Relaxed surfaces of ZrTiC (Imma)

Miller indices refer to the conventional cell with roughly a = 6.5 Å, b = 6.2 Å, c = 9.0 Å. A slab's termination, or an adsorbate's site, needn't be the most stable one. Unless it was free, the lattice is the bulk crystal's, which may come from another functional.

A (011) slab (16 C, 16 Ti and 16 Zr atoms), relaxed in r2SCAN:
48
Lattice="6.3614 0 0 0.04 11.0413 0 0 0 25.5236" pbc="T T F"
C 1.463 0.994 7.739
Zr 3.131 1.85 8.723
Zr 1.625 10.167 8.712
Zr 4.767 4.708 8.758
Zr 6.327 7.322 8.771
Ti 0.146 1.756 8.949
Ti 3.354 7.282 9.008
Ti 1.632 4.596 9.103
Ti 4.838 10.111 9.086
C 3.178 0.004 10.097
C 1.621 2.746 10.145
C 0.025 5.521 10.122
C 4.817 8.281 10.145
C 0.07 11.024 10.137
C 3.214 5.517 10.161
Ti 1.631 0.9 11.247
Ti 4.833 6.426 11.239
Ti 3.079 3.758 11.375
Ti 6.273 9.267 11.371
Zr 4.766 0.897 11.48
Zr 0.027 3.708 11.489
Zr 1.594 6.414 11.504
Zr 3.231 9.23 11.489
C 1.701 4.534 12.768
C 4.905 10.077 12.756
Zr 1.801 2.673 14.044
Zr 3.376 5.381 14.035
Zr 5.012 8.196 14.019
Zr 0.218 10.902 14.035
Ti 3.528 10.853 14.148
Ti 0.333 5.344 14.153
Ti 4.936 2.67 14.277
Ti 1.774 8.185 14.284
C 4.946 0.823 15.378
C 0.176 3.586 15.387
C 3.389 3.565 15.427
C 1.789 6.329 15.379
C 0.221 9.089 15.402
C 3.393 9.093 15.363
Ti 1.769 4.499 16.438
Ti 4.974 10.015 16.42
Ti 3.253 7.328 16.515
Ti 0.059 1.813 16.575
Zr 3.435 1.719 16.8
Zr 4.981 4.444 16.812
Zr 0.28 7.288 16.753
Zr 1.84 9.903 16.765
C 5.103 2.575 17.785
